Relaxed point defects in Cu4Al20TeS31 (P1)

Each is one defect in a periodic cell, named by the atoms that it adds and removes. Nearby atoms may have rearranged, and its site needn't be the most stable one. Unless it was free, the lattice is the bulk crystal's, which may come from another functional.

Cu in place of one Te atom (Al20Cu5S31, charge -2, atomic moments summing to 0.5 μB), relaxed in r2SCAN+rVV10:
56
Lattice="0.0131 -0.0136 -10.3808 -0.0221 -10.4976 -0.0139 -10.5182 -0.0221 0.0133" pbc="T T T"
Cu -5.206 -0.046 -10.358
Al -2.676 -7.857 -10.337
Al -7.812 -2.697 -10.309
S -9.238 -9.201 -9.082
S -3.876 -9.228 -9.05
S -1.374 -6.54 -9.077
S -9.19 -3.97 -9.092
S -3.851 -3.968 -9.072
S -1.343 -1.33 -9.12
S -6.608 -6.614 -9.025
S -6.536 -1.377 -9.038
Al -5.288 -7.989 -7.871
Al -10.446 -2.648 -7.858
Al -0.067 -7.824 -7.836
Al -5.252 -2.755 -7.817
S -9.143 -1.185 -6.728
S -9.214 -6.59 -6.611
S -6.563 -9.275 -6.547
S -1.309 -9.256 -6.462
S -3.966 -6.63 -6.514
S -6.567 -3.975 -6.508
S -1.297 -3.918 -6.549
S -3.918 -1.402 -6.417
Al -0.015 -5.365 -5.335
Al -2.706 -7.963 -5.196
Cu -7.797 -7.834 -5.236
Al -5.33 -5.254 -5.23
Al -5.343 -0.092 -5.223
Al -10.387 -10.474 -5.045
Al -2.472 -2.564 -4.963
Al -8.889 -2.102 -4.65
S -3.943 -9.349 -3.883
S -9.23 -8.976 -3.863
S -6.45 -6.588 -3.856
S -1.374 -6.593 -3.936
S -9.256 -4.207 -3.88
S -3.952 -3.993 -3.902
S -6.815 -1.295 -3.863
Cu -0.696 -1.607 -3.639
Al -2.452 -0.28 -2.675
Al -7.974 -10.293 -2.578
Al -7.764 -5.367 -2.522
Al -2.663 -5.261 -2.53
S -3.942 -6.626 -1.354
S -6.588 -3.874 -1.361
S -1.318 -3.837 -1.447
S -3.968 -1.329 -1.387
S -6.576 -9.168 -1.293
S -1.373 -9.168 -1.324
S -9.187 -6.605 -1.332
S -9.219 -1.278 -1.278
Cu -0.043 -5.224 -0.084
Al -2.734 -2.658 -0.111
Al -0.072 -10.449 -0.025
Al -7.85 -7.838 -0.038
Cu -5.279 -5.26 -0.023

Cu in place of one Te atom (Al20Cu5S31, charge -4, atomic moments summing to 0.3 μB), relaxed in r2SCAN+rVV10:
56
Lattice="0.0131 -0.0136 -10.3808 -0.0221 -10.4976 -0.0139 -10.5182 -0.0221 0.0133" pbc="T T T"
Al -0.043 -10.456 -10.368
Al -2.654 -7.819 -10.289
Al -7.792 -2.708 -10.309
Cu -5.157 -0.064 -10.349
S -9.179 -4.023 -9.167
S -9.204 -9.166 -9.087
S -1.341 -6.516 -9.054
S -3.805 -3.958 -9.135
S -6.486 -1.41 -9.059
S -1.315 -1.37 -9.135
S -3.85 -9.227 -9.036
S -6.539 -6.625 -9.034
Al -10.412 -2.726 -7.866
Al -5.252 -8.007 -7.827
Al -0.054 -7.836 -7.807
Al -5.221 -2.8 -7.843
S -9.056 -1.375 -6.836
S -1.335 -4.03 -6.67
S -6.613 -9.295 -6.605
S -9.211 -6.579 -6.594
S -6.473 -4.114 -6.592
S -1.228 -9.304 -6.493
S -3.888 -6.773 -6.426
S -3.983 -1.435 -6.429
Cu -7.775 -7.833 -5.273
Al -5.271 -5.349 -5.257
Al -0.01 -5.311 -5.335
Al -5.454 -0.142 -5.239
Al -2.591 -8.174 -5.065
Al -2.45 -2.63 -5.045
Al -9.243 -1.856 -4.7
Al -0.376 -10.042 -4.355
S -9.213 -4.119 -3.964
S -3.962 -4.037 -3.951
S -4.133 -9.38 -3.885
S -6.457 -6.589 -3.852
S -1.34 -6.557 -3.941
S -6.961 -1.303 -3.932
S -9.133 -8.864 -3.737
Cu -0.893 -1.658 -3.662
Al -2.443 -0.131 -2.747
Al -7.784 -5.296 -2.595
Al -2.641 -5.249 -2.572
Al -7.935 -10.294 -2.549
S -1.302 -3.817 -1.498
S -3.901 -6.618 -1.36
S -6.567 -3.867 -1.382
S -3.921 -1.28 -1.416
S -6.533 -9.176 -1.257
S -9.132 -6.557 -1.329
S -1.368 -9.124 -1.228
S -9.161 -1.252 -1.215
Al -2.697 -2.622 -0.165
Cu -0.062 -5.227 -0.132
Al -7.815 -7.819 -0.044
Cu -5.256 -5.25 -0.044

Cu in place of one Al atom (Al19Cu5S31Te, charge -2), relaxed in r2SCAN+rVV10:
56
Lattice="0.0131 -0.0136 -10.3808 -0.0221 -10.4976 -0.0139 -10.5182 -0.0221 0.0133" pbc="T T T"
Cu -10.49 -5.317 -10.368
Cu -5.298 -10.499 -10.306
Al -2.696 -7.812 -10.282
Al -7.811 -2.702 -10.306
S -9.235 -9.182 -9.083
S -9.133 -3.995 -9.065
S -1.297 -1.345 -9.089
S -3.892 -9.206 -9.02
S -6.63 -6.605 -9.04
S -1.396 -6.508 -9.033
S -3.936 -3.941 -9.045
S -6.65 -1.32 -9.004
Al -5.317 -7.966 -7.86
Al -5.229 -2.577 -7.854
Al -0.028 -7.748 -7.845
Al -10.472 -2.757 -7.831
S -9.183 -6.577 -6.552
S -1.297 -4.012 -6.615
S -9.152 -1.332 -6.553
S -6.59 -9.249 -6.548
S -1.289 -9.17 -6.533
S -4 -6.591 -6.501
S -6.537 -3.968 -6.5
S -3.94 -1.318 -6.536
Al -10.513 -5.3 -5.323
Cu -2.746 -2.824 -5.32
Al -5.249 -0.028 -5.304
Al -10.412 -10.439 -5.175
Cu -7.849 -7.891 -5.217
Al -2.645 -7.873 -5.208
Al -7.865 -2.661 -5.209
Al -5.285 -5.296 -5.079
S -3.983 -9.192 -3.9
S -9.229 -9.124 -3.854
S -1.339 -6.532 -3.914
S -9.164 -4.028 -3.925
S -6.598 -1.291 -3.883
S -6.553 -6.603 -3.842
S -4.024 -3.984 -3.838
Te -1.166 -1.544 -3.752
Al -7.926 -10.394 -2.582
Al -7.812 -5.321 -2.519
Al -2.734 -5.247 -2.519
Al -2.699 -0.014 -2.461
S -9.211 -6.608 -1.351
S -6.575 -9.173 -1.328
S -1.361 -9.129 -1.26
S -3.975 -6.675 -1.348
S -1.376 -3.971 -1.298
S -6.585 -3.879 -1.347
S -9.156 -1.302 -1.25
S -4.02 -1.322 -1.272
Al -7.853 -7.837 -0.068
Al -2.722 -2.683 -0.055
Al -0.031 -10.483 -0.013
Cu -5.282 -5.282 -0.028

Al in place of one S atom (Al21Cu4S30Te, charge +1), loosely relaxed in r2SCAN+rVV10:
56
Lattice="0.0131 -0.0136 -10.3808 -0.0221 -10.4976 -0.0139 -10.5182 -0.0221 0.0133" pbc="T T T"
Al -7.841 -2.737 -10.356
Al -0.066 -10.423 -10.294
Al -2.776 -7.831 -10.289
Al -2.708 -2.315 -10.304
Cu -5.387 -0.052 -10.21
S -9.626 -3.906 -9.504
S -9.188 -9.15 -9.073
S -6.594 -6.547 -9.093
S -1.41 -6.497 -9.121
S -3.823 -3.864 -9.081
S -3.96 -9.221 -9.019
S -6.752 -1.409 -8.947
S -1.394 -1.011 -8.796
Al -5.349 -7.936 -7.866
Al -0.007 -7.717 -7.888
Al -5.268 -2.684 -7.912
Al -0.076 -2.621 -7.905
S -9.132 -6.486 -6.671
S -6.615 -9.261 -6.571
S -1.269 -9.162 -6.553
S -1.321 -4.023 -6.601
S -9.151 -1.423 -6.58
S -3.957 -6.587 -6.533
S -6.484 -4.037 -6.468
S -3.982 -1.377 -6.489
Al -5.338 -10.474 -5.255
Al -10.356 -10.448 -5.268
Cu -7.882 -7.85 -5.273
Al -10.437 -5.365 -5.304
Al -2.754 -2.838 -5.268
Al -2.625 -7.881 -5.234
Al -7.828 -2.711 -5.216
Al -5.215 -5.373 -5.055
S -1.208 -6.645 -3.971
S -3.995 -9.162 -3.913
S -9.251 -9.147 -3.903
S -6.517 -6.649 -3.852
S -9.152 -4.041 -3.918
S -6.609 -1.324 -3.875
S -3.812 -4.106 -3.772
Te -1.2 -1.526 -3.683
Al -7.967 -10.409 -2.62
Al -7.765 -5.357 -2.548
Al -2.858 -10.446 -2.4
Al -2.206 -5.36 -2.314
S -9.152 -6.73 -1.48
S -3.866 -6.553 -1.387
S -6.586 -3.889 -1.357
S -6.614 -9.251 -1.321
S -1.397 -9.142 -1.261
S -4.163 -1.287 -1.287
S -9.285 -1.328 -1.235
Al -0.731 -3.289 -1.12
Cu -0.278 -5.576 -0.493
Al -7.811 -7.841 -0.073
Cu -5.194 -5.224 -0.032

Al in place of one S atom (Al21Cu4S30Te, charge +3), loosely relaxed in r2SCAN+rVV10:
56
Lattice="0.0131 -0.0136 -10.3808 -0.0221 -10.4976 -0.0139 -10.5182 -0.0221 0.0133" pbc="T T T"
Al -0.071 -10.43 -10.367
Cu -5.259 -5.23 -10.367
Al -2.725 -7.77 -10.288
Al -7.787 -2.803 -10.283
Cu -5.208 -0.17 -10.244
Al -3.355 -1.9 -9.785
S -9.347 -4.046 -9.256
S -1.355 -6.409 -9.176
S -9.233 -9.201 -9.07
S -6.607 -6.594 -9.06
S -3.887 -9.228 -9.04
S -3.921 -3.871 -8.971
S -1.323 -1.233 -8.996
S -6.696 -1.386 -8.949
Al -5.341 -7.98 -7.859
Al -0.031 -7.697 -7.915
Al -0.008 -2.748 -7.894
Al -5.416 -2.767 -7.768
S -6.624 -9.297 -6.577
S -1.292 -9.163 -6.576
S -9.14 -6.558 -6.614
S -1.323 -4.073 -6.588
S -9.16 -1.431 -6.569
S -3.968 -6.605 -6.523
S -4.027 -1.412 -6.493
S -6.621 -4.105 -6.384
Al -10.296 -10.363 -5.319
Al -10.485 -5.446 -5.298
Al -2.776 -2.878 -5.314
Al -5.347 -10.476 -5.243
Cu -7.892 -7.937 -5.234
Al -2.636 -7.892 -5.215
Al -7.867 -2.668 -5.163
Al -5.255 -5.432 -5.031
S -4.014 -9.168 -3.89
S -1.244 -6.644 -3.9
S -9.267 -9.151 -3.819
S -6.522 -6.724 -3.808
S -9.188 -4.088 -3.836
S -3.87 -4.08 -3.79
Te -1.233 -1.459 -3.771
S -6.592 -1.342 -3.844
Al -7.934 -10.433 -2.611
Al -2.855 -10.406 -2.383
Al -7.705 -5.448 -2.449
Al -2.331 -5.275 -2.366
Al -0.14 -3.306 -2.082
S -9.224 -6.654 -1.382
S -6.559 -3.878 -1.377
S -4.068 -1.465 -1.436
S -1.391 -9.113 -1.284
S -3.88 -6.486 -1.336
S -6.62 -9.321 -1.23
S -9.274 -1.428 -1.25
Cu -0.199 -5.119 -0.424
Al -7.859 -7.859 -0.034

Al in place of one S atom (Al21Cu4S30Te, charge -1), loosely relaxed in r2SCAN+rVV10:
56
Lattice="0.0131 -0.0136 -10.3808 -0.0221 -10.4976 -0.0139 -10.5182 -0.0221 0.0133" pbc="T T T"
Al -10.462 -10.453 -10.328
Cu -5.229 -10.446 -10.254
Al -7.792 -2.676 -10.303
Al -2.613 -7.729 -10.235
S -9.11 -9.135 -9.135
S -6.564 -6.628 -9.067
S -1.342 -6.316 -9.131
S -9.114 -4.004 -9.081
S -1.268 -1.317 -9.051
S -3.883 -3.935 -9.002
S -6.61 -1.287 -8.988
S -3.749 -9.205 -8.869
Al -0.172 -7.83 -8
Al -5.264 -2.628 -7.885
Al -5.302 -7.929 -7.784
Al -10.403 -2.736 -7.839
Al -1.761 -9.515 -7.111
S -9.299 -6.7 -6.582
S -1.301 -3.998 -6.56
S -9.083 -1.421 -6.559
S -6.551 -9.281 -6.516
S -4.051 -6.495 -6.508
S -6.555 -3.976 -6.511
S -3.941 -1.354 -6.44
Al -0.063 -10.49 -5.463
Al -2.723 -7.991 -5.32
Al -10.508 -5.438 -5.262
Cu -7.902 -7.938 -5.211
Al -2.68 -2.789 -5.189
Al -7.876 -2.705 -5.187
Al -5.311 -10.477 -5.146
Al -5.367 -5.339 -5.131
S -9.344 -9.243 -3.974
S -1.402 -6.599 -3.927
S -9.191 -4.072 -3.921
S -6.58 -6.615 -3.843
S -4.022 -4.019 -3.847
S -6.62 -1.343 -3.839
S -4.095 -9.157 -3.746
Te -1.12 -1.532 -3.61
Al -7.99 -10.387 -2.62
Al -7.816 -5.318 -2.507
Al -2.681 -5.34 -2.478
Al -2.782 -10.45 -2.403
S -6.549 -9.213 -1.373
S -9.188 -6.646 -1.396
S -3.992 -6.694 -1.31
S -1.382 -3.952 -1.342
S -6.571 -3.875 -1.34
S -1.353 -9.123 -1.209
S -9.165 -1.305 -1.234
S -4.022 -1.329 -1.225
Al -7.792 -7.845 -0.114
Cu -10.419 -5.245 -0.11
Al -2.699 -2.688 -0.052
Cu -5.24 -5.238 -0.007

Al in place of one S atom (Al21Cu4S30Te, charge -3), loosely relaxed in r2SCAN+rVV10:
56
Lattice="0.0131 -0.0136 -10.3808 -0.0221 -10.4976 -0.0139 -10.5182 -0.0221 0.0133" pbc="T T T"
Cu -5.306 -10.493 -10.334
Al -7.792 -2.634 -10.281
Al -0.048 -0.062 -10.326
Al -2.802 -7.664 -10.183
Cu -9.944 -5.824 -9.707
S -1.362 -1.586 -9.211
S -9.151 -9.327 -9.102
S -6.686 -6.693 -9.08
S -4.031 -3.942 -9.07
S -3.95 -9.227 -9.002
S -6.639 -1.246 -8.971
S -8.901 -3.919 -8.888
Al -1.639 -5.987 -8.733
Al -0.572 -3.71 -8.656
Al -10.299 -7.583 -7.95
Al -5.322 -2.608 -7.856
Al -5.407 -8.036 -7.843
S -1.113 -9.153 -6.727
S -6.629 -9.312 -6.475
S -4.26 -6.564 -6.502
S -9.156 -1.283 -6.502
S -3.969 -1.343 -6.487
S -9.008 -6.541 -6.369
S -6.611 -3.89 -6.436
Al -2.014 -7.041 -6.343
S -1.111 -3.736 -6.335
Al -10.325 -10.354 -5.284
Al -10.363 -5.265 -5.186
Al -2.703 -2.693 -5.197
Al -7.959 -2.522 -5.177
Al -5.274 -10.437 -5.134
Al -5.442 -5.299 -5.098
Cu -7.813 -7.966 -5.049
S -1.362 -6.541 -4.123
S -3.995 -9.162 -3.905
S -4.023 -3.999 -3.9
S -9.147 -3.934 -3.788
S -6.588 -1.314 -3.81
S -9.294 -9.125 -3.739
S -6.564 -6.559 -3.718
Te -1.176 -1.35 -3.66
Al -7.935 -10.415 -2.566
Al -2.704 -5.391 -2.605
Al -2.896 -10.358 -2.418
Al -7.839 -5.274 -2.428
S -4.056 -6.732 -1.472
S -6.57 -9.178 -1.368
S -1.461 -4.042 -1.402
S -4.13 -1.352 -1.35
S -9.253 -6.61 -1.326
S -6.568 -3.861 -1.288
S -9.179 -1.331 -1.242
S -1.454 -9.145 -1.116
Al -2.837 -2.736 -0.207
Al -7.916 -7.943 -0.096
Cu -5.3 -5.385 -0.053

Al in place of one S atom (Al21Cu4S30Te, charge +2, atomic moments summing to 0.5 μB), loosely relaxed in r2SCAN+rVV10:
56
Lattice="0.0131 -0.0136 -10.3808 -0.0221 -10.4976 -0.0139 -10.5182 -0.0221 0.0133" pbc="T T T"
Al -0.061 -10.39 -10.312
Al -2.775 -7.825 -10.283
Al -7.798 -2.744 -10.332
Al -2.772 -2.388 -10.28
Cu -5.35 -0.061 -10.247
S -9.57 -3.915 -9.468
S -9.201 -9.145 -9.062
S -6.611 -6.558 -9.093
S -1.437 -6.485 -9.09
S -3.835 -3.916 -9.056
S -3.954 -9.226 -9.028
S -6.715 -1.398 -8.949
S -1.39 -1.102 -8.899
Al -5.352 -7.943 -7.869
Al -0.018 -7.709 -7.87
Al -5.268 -2.691 -7.887
Al -0.053 -2.646 -7.883
S -9.132 -6.486 -6.658
S -6.62 -9.269 -6.579
S -1.289 -9.17 -6.561
S -1.323 -4.028 -6.594
S -9.145 -1.408 -6.591
S -3.961 -6.587 -6.53
S -6.497 -4.044 -6.465
S -3.967 -1.373 -6.497
Al -5.336 -10.471 -5.266
Al -10.344 -10.424 -5.283
Cu -7.87 -7.855 -5.273
Al -10.438 -5.367 -5.294
Al -2.749 -2.831 -5.271
Al -2.636 -7.88 -5.223
Al -7.832 -2.702 -5.216
Al -5.234 -5.388 -5.056
S -4.011 -9.158 -3.9
S -9.258 -9.13 -3.898
S -1.22 -6.626 -3.945
S -9.162 -4.03 -3.901
S -6.602 -1.326 -3.877
S -6.522 -6.662 -3.831
S -3.841 -4.079 -3.774
Te -1.192 -1.506 -3.684
Al -7.967 -10.413 -2.656
Al -7.765 -5.352 -2.547
Al -2.849 -10.427 -2.406
Al -2.3 -5.321 -2.367
S -9.194 -6.695 -1.48
S -3.878 -6.538 -1.373
S -6.575 -3.881 -1.367
S -6.644 -9.274 -1.312
S -1.397 -9.118 -1.268
S -4.126 -1.331 -1.308
Al -0.534 -3.246 -1.223
S -9.295 -1.354 -1.219
Cu -0.264 -5.539 -0.402
Al -7.839 -7.834 -0.076
Cu -5.222 -5.23 -0.03

Al in place of one S atom (Al21Cu4S30Te, charge -2, atomic moments summing to 0.4 μB), loosely relaxed in r2SCAN+rVV10:
56
Lattice="0.0131 -0.0136 -10.3808 -0.0221 -10.4976 -0.0139 -10.5182 -0.0221 0.0133" pbc="T T T"
Cu -5.297 -10.493 -10.303
Al -10.484 -10.438 -10.312
Al -2.636 -7.726 -10.25
Al -7.82 -2.679 -10.295
S -9.134 -9.129 -9.113
S -6.586 -6.603 -9.053
S -1.325 -6.376 -9.109
S -9.136 -3.985 -9.052
S -1.29 -1.351 -9.092
S -3.876 -9.181 -9.017
S -3.886 -3.959 -9.007
S -6.626 -1.317 -8.978
Al -0.228 -7.896 -7.863
Al -5.292 -2.681 -7.885
Al -5.293 -7.916 -7.797
Al -10.408 -2.691 -7.807
Al -1.813 -9.664 -7.179
S -9.281 -6.66 -6.589
S -1.293 -3.99 -6.556
S -6.546 -9.263 -6.516
S -4.005 -6.553 -6.487
S -6.579 -4.012 -6.505
S -9.127 -1.373 -6.505
S -3.991 -1.41 -6.456
Al -0.1 -10.264 -5.439
Al -2.53 -8.104 -5.376
Al -5.287 -10.464 -5.165
Cu -7.896 -7.904 -5.209
Al -10.49 -5.423 -5.247
Al -2.668 -2.768 -5.196
Al -7.874 -2.679 -5.198
Al -5.33 -5.362 -5.15
S -9.281 -9.19 -3.899
S -1.36 -6.579 -3.912
S -9.173 -4.053 -3.914
S -4.008 -4.014 -3.862
S -4.043 -9.173 -3.775
S -6.554 -6.601 -3.83
S -6.601 -1.333 -3.843
Te -1.101 -1.486 -3.644
Al -7.963 -10.387 -2.601
Al -7.807 -5.313 -2.508
Al -2.651 -5.327 -2.505
Al -2.791 -10.478 -2.402
S -6.552 -9.188 -1.372
S -9.176 -6.624 -1.374
S -3.98 -6.661 -1.339
S -1.36 -3.956 -1.344
S -6.583 -3.865 -1.329
S -1.371 -9.132 -1.216
S -4.036 -1.366 -1.236
S -9.167 -1.29 -1.221
Al -7.805 -7.847 -0.086
Cu -10.428 -5.249 -0.077
Al -2.699 -2.715 -0.063
Cu -5.248 -5.245 -0.012

Al in place of one Te atom (Al21Cu4S31, charge +1), loosely relaxed in r2SCAN+rVV10:
56
Lattice="0.0131 -0.0136 -10.3808 -0.0221 -10.4976 -0.0139 -10.5182 -0.0221 0.0133" pbc="T T T"
Al -10.515 -10.44 -10.361
Al -2.688 -7.815 -10.303
Cu -10.48 -5.263 -10.335
Al -7.819 -2.665 -10.304
S -3.869 -9.238 -9.062
S -3.884 -3.901 -9.132
S -6.546 -1.274 -9.086
S -1.346 -1.251 -9.104
S -9.171 -9.225 -9.025
S -6.624 -6.596 -9.039
S -1.364 -6.528 -9.041
S -9.18 -3.894 -9.025
Al -5.322 -8.007 -7.906
Al -5.205 -2.593 -7.908
Al -0.042 -2.639 -7.851
Al -0.022 -7.814 -7.82
S -1.398 -4.117 -6.742
S -9.177 -6.582 -6.568
S -6.622 -3.884 -6.55
S -6.535 -9.315 -6.527
S -4.067 -6.554 -6.547
S -1.351 -9.193 -6.443
S -3.827 -1.425 -6.41
S -9.495 -1.304 -6.29
Al -0.019 -5.319 -5.381
Al -2.71 -7.819 -5.252
Cu -7.878 -7.97 -5.248
Al -5.445 -5.33 -5.186
Al -7.914 -2.551 -5.224
Al -5.202 -0.023 -5.216
Al -2.571 -2.939 -5.147
Al -0.195 -10.379 -4.808
S -3.868 -9.221 -3.882
S -6.69 -6.551 -3.87
S -1.364 -6.497 -3.937
S -4.115 -4.038 -3.882
S -9.331 -3.901 -3.916
S -6.604 -1.292 -3.865
S -9.255 -9.095 -3.807
Al -0.833 -2.44 -3.298
Al -2.319 -10.454 -2.668
Al -7.923 -10.362 -2.585
Al -2.743 -5.277 -2.546
Al -7.853 -5.295 -2.439
S -3.781 -1.255 -1.559
S -6.602 -3.827 -1.361
S -1.319 -3.837 -1.425
S -6.571 -9.17 -1.333
S -1.245 -9.026 -1.275
S -9.246 -6.583 -1.313
S -3.976 -6.622 -1.337
S -9.258 -1.307 -1.332
Al -7.852 -7.838 -0.052
Al -2.73 -2.536 -0.084
Cu -5.134 -0.031 -0.09
Cu -5.318 -5.249 -0.038

Al in place of one Te atom (Al21Cu4S31, charge +3), loosely relaxed in r2SCAN+rVV10:
56
Lattice="0.0131 -0.0136 -10.3808 -0.0221 -10.4976 -0.0139 -10.5182 -0.0221 0.0133" pbc="T T T"
Al -7.783 -2.762 -10.292
Al -2.649 -7.684 -10.162
S -9.271 -9.214 -9.142
S -3.886 -9.214 -9.062
S -3.901 -3.983 -9.089
S -6.554 -1.308 -9.081
S -1.395 -1.29 -9.105
S -6.653 -6.62 -9.046
S -1.401 -6.315 -8.986
S -9.169 -3.954 -9.029
Al -0.037 -7.688 -7.965
Al -5.361 -7.995 -7.871
Al -5.184 -2.629 -7.878
Al -0.014 -2.644 -7.899
S -6.62 -9.337 -6.551
S -1.235 -9.186 -6.632
S -9.169 -6.593 -6.589
S -3.987 -6.625 -6.555
S -6.544 -3.974 -6.545
S -1.346 -3.916 -6.535
S -9.198 -1.354 -6.521
S -3.839 -1.377 -6.385
Al -9.803 -9.852 -5.68
Al -0.01 -5.339 -5.366
Al -2.601 -7.893 -5.265
Cu -7.991 -8.038 -5.215
Al -5.311 -5.352 -5.178
Al -7.833 -2.644 -5.248
Al -5.262 -0.026 -5.226
Al -2.472 -2.638 -4.958
S -3.882 -9.253 -3.969
S -6.638 -6.6 -3.925
S -1.306 -6.576 -3.929
S -9.261 -3.967 -3.924
S -3.972 -4.026 -3.862
S -6.614 -1.326 -3.868
S -9.415 -9.114 -3.682
Al -0.536 -2.522 -2.995
Al -7.976 -10.443 -2.643
Al -7.804 -5.366 -2.468
Al -2.72 -5.383 -2.549
Al -3.547 -9.723 -1.77
S -3.909 -1.409 -1.544
S -6.611 -9.258 -1.365
S -9.236 -6.643 -1.363
S -6.581 -3.867 -1.393
S -9.418 -1.369 -1.422
S -1.458 -9.008 -1.268
S -4.001 -6.747 -1.337
S -1.35 -3.958 -1.349
Al -0.177 -10.419 -0.056
Al -7.85 -7.856 -0.077
Cu -5.147 -0.056 -0.074
Cu -10.434 -5.292 0.001
Cu -5.33 -5.296 -0.044
Al -2.784 -2.605 -0.043

Al in place of one Te atom (Al21Cu4S31, charge -1), loosely relaxed in r2SCAN+rVV10:
56
Lattice="0.0131 -0.0136 -10.3808 -0.0221 -10.4976 -0.0139 -10.5182 -0.0221 0.0133" pbc="T T T"
Al -2.693 -7.791 -10.273
Al -7.846 -2.676 -10.307
Cu -5.344 -10.452 -10.228
S -9.224 -9.18 -9.07
S -9.198 -3.979 -9.101
S -3.881 -3.963 -9.06
S -1.319 -1.31 -9.108
S -3.872 -9.197 -8.999
S -6.624 -6.593 -9.028
S -1.369 -6.505 -9.023
S -6.655 -1.337 -8.958
Al -5.316 -7.98 -7.861
Al -10.469 -2.687 -7.858
Al -5.226 -2.647 -7.887
Al -0.053 -7.818 -7.793
S -1.345 -4.029 -6.674
S -9.187 -6.574 -6.57
S -9.123 -1.314 -6.612
S -6.548 -9.284 -6.523
S -3.981 -6.641 -6.476
S -6.554 -4 -6.527
S -3.898 -1.403 -6.46
S -1.24 -9.273 -6.415
Al -10.512 -5.317 -5.337
Al -7.877 -2.635 -5.263
Al -2.62 -7.957 -5.181
Cu -7.837 -7.895 -5.238
Al -5.224 -0.018 -5.218
Al -5.353 -5.387 -5.144
Al -2.565 -2.77 -5.093
Al -10.344 -0.177 -4.921
S -9.208 -9.098 -3.864
S -1.337 -6.51 -3.924
S -9.241 -3.956 -3.95
S -4.074 -4.037 -3.895
S -6.615 -1.304 -3.883
S -3.885 -9.298 -3.845
S -6.599 -6.589 -3.813
Al -1.004 -1.797 -3.404
Al -7.925 -10.345 -2.586
Al -7.866 -5.286 -2.511
Al -2.693 -5.237 -2.542
Al -2.592 -0.191 -2.372
S -1.34 -3.752 -1.487
S -9.256 -6.578 -1.354
S -6.622 -3.85 -1.352
S -6.589 -9.15 -1.292
S -1.387 -9.073 -1.251
S -3.947 -6.587 -1.33
S -9.218 -1.27 -1.29
S -4.137 -1.296 -1.208
Al -7.882 -7.803 -0.058
Cu -0.071 -5.203 -0.081
Al -2.768 -2.599 -0.073
Al -0.062 -10.408 -0.025
Cu -5.314 -5.239 -0.025

Al in place of one Te atom (Al21Cu4S31, charge -3), relaxed in r2SCAN+rVV10:
56
Lattice="0.0131 -0.0136 -10.3808 -0.0221 -10.4976 -0.0139 -10.5182 -0.0221 0.0133" pbc="T T T"
Cu -10.481 -5.338 -10.35
Al -2.663 -7.836 -10.347
Al -7.792 -2.703 -10.274
Cu -5.271 -0.03 -10.334
S -9.268 -9.166 -9.07
S -3.922 -9.178 -9.069
S -6.651 -6.599 -9.062
S -9.154 -3.985 -9.065
S -1.296 -1.324 -9.104
S -1.407 -6.517 -9.037
S -3.915 -3.92 -9.047
S -6.621 -1.322 -8.979
Al -5.326 -7.953 -7.88
Al -0.096 -7.78 -7.78
Al -10.434 -2.685 -7.817
Al -5.224 -2.601 -7.835
S -6.602 -9.233 -6.562
S -1.344 -3.896 -6.591
S -1.317 -9.161 -6.477
S -4.018 -6.568 -6.529
S -9.234 -6.535 -6.546
S -6.565 -3.963 -6.499
S -9.19 -1.303 -6.537
S -3.947 -1.325 -6.477
Al -5.272 -10.444 -5.274
Al -0.046 -5.234 -5.33
Cu -7.958 -7.946 -5.207
Al -2.678 -7.902 -5.23
Al -7.905 -2.592 -5.245
Al -5.311 -5.307 -5.11
Al -2.288 -2.253 -4.905
Al -0.296 -0.335 -4.772
S -9.348 -9.242 -3.925
S -3.965 -9.198 -3.886
S -6.56 -6.637 -3.871
S -1.374 -6.486 -3.93
S -9.131 -4.047 -3.918
S -4.003 -3.949 -3.937
S -6.609 -1.273 -3.893
Al -0.667 -2.166 -3.059
Al -2.415 -0.39 -2.809
Al -7.985 -10.362 -2.639
Al -2.735 -5.195 -2.567
Al -7.782 -5.353 -2.518
S -9.22 -6.603 -1.368
S -6.593 -3.865 -1.357
S -6.627 -9.186 -1.33
S -1.405 -9.15 -1.319
S -3.956 -6.593 -1.349
S -1.356 -3.943 -1.271
S -3.993 -1.274 -1.324
S -9.135 -1.291 -1.202
Al -0.091 -10.416 -0.05
Al -7.896 -7.855 -0.064
Al -2.766 -2.584 -0.066
Cu -5.293 -5.246 -0.021

Al in place of one Te atom (Al21Cu4S31, charge +2, atomic moments summing to 0.4 μB), loosely relaxed in r2SCAN+rVV10:
56
Lattice="0.0131 -0.0136 -10.3808 -0.0221 -10.4976 -0.0139 -10.5182 -0.0221 0.0133" pbc="T T T"
Al -7.754 -2.704 -10.282
Al -2.625 -7.705 -10.175
S -9.248 -9.174 -9.123
S -3.889 -3.985 -9.102
S -1.364 -1.303 -9.124
S -3.861 -9.22 -9.045
S -6.636 -6.613 -9.033
S -1.381 -6.323 -9.016
S -9.137 -3.953 -9.039
S -6.505 -1.296 -9.046
Al -0.029 -7.676 -7.951
Al -5.356 -8.011 -7.876
Al -5.178 -2.65 -7.874
Al -0.005 -2.67 -7.913
S -1.23 -9.181 -6.617
S -9.18 -6.585 -6.562
S -1.357 -3.989 -6.63
S -6.61 -9.332 -6.529
S -4.004 -6.643 -6.548
S -6.57 -3.974 -6.543
S -9.202 -1.355 -6.534
S -3.844 -1.415 -6.411
Al -9.82 -9.885 -5.632
Al -2.596 -7.889 -5.255
Al -0.006 -5.289 -5.348
Cu -8.036 -8.058 -5.199
Al -5.385 -5.407 -5.191
Al -7.868 -2.654 -5.225
Al -5.252 -0.058 -5.236
Al -2.543 -2.787 -5.028
S -3.887 -9.259 -3.976
S -6.714 -6.612 -3.914
S -1.309 -6.556 -3.936
S -4.077 -4.094 -3.89
S -9.313 -3.913 -3.904
S -6.605 -1.333 -3.872
S -9.392 -9.161 -3.638
Al -0.833 -2.27 -3.106
Al -7.911 -10.45 -2.57
Al -2.733 -5.356 -2.567
Al -7.867 -5.31 -2.489
Al -3.495 -9.77 -1.794
S -3.941 -1.426 -1.537
S -6.545 -9.184 -1.368
S -9.247 -6.627 -1.357
S -6.581 -3.893 -1.368
S -1.37 -3.916 -1.417
S -1.423 -9.05 -1.251
S -3.971 -6.761 -1.346
S -9.179 -1.33 -1.243
Al -0.086 -10.451 -0.051
Al -7.838 -7.826 -0.081
Al -2.757 -2.62 -0.066
Cu -5.137 -0.032 -0.066
Cu -5.304 -5.318 -0.047
Cu -10.447 -5.229 -0.034
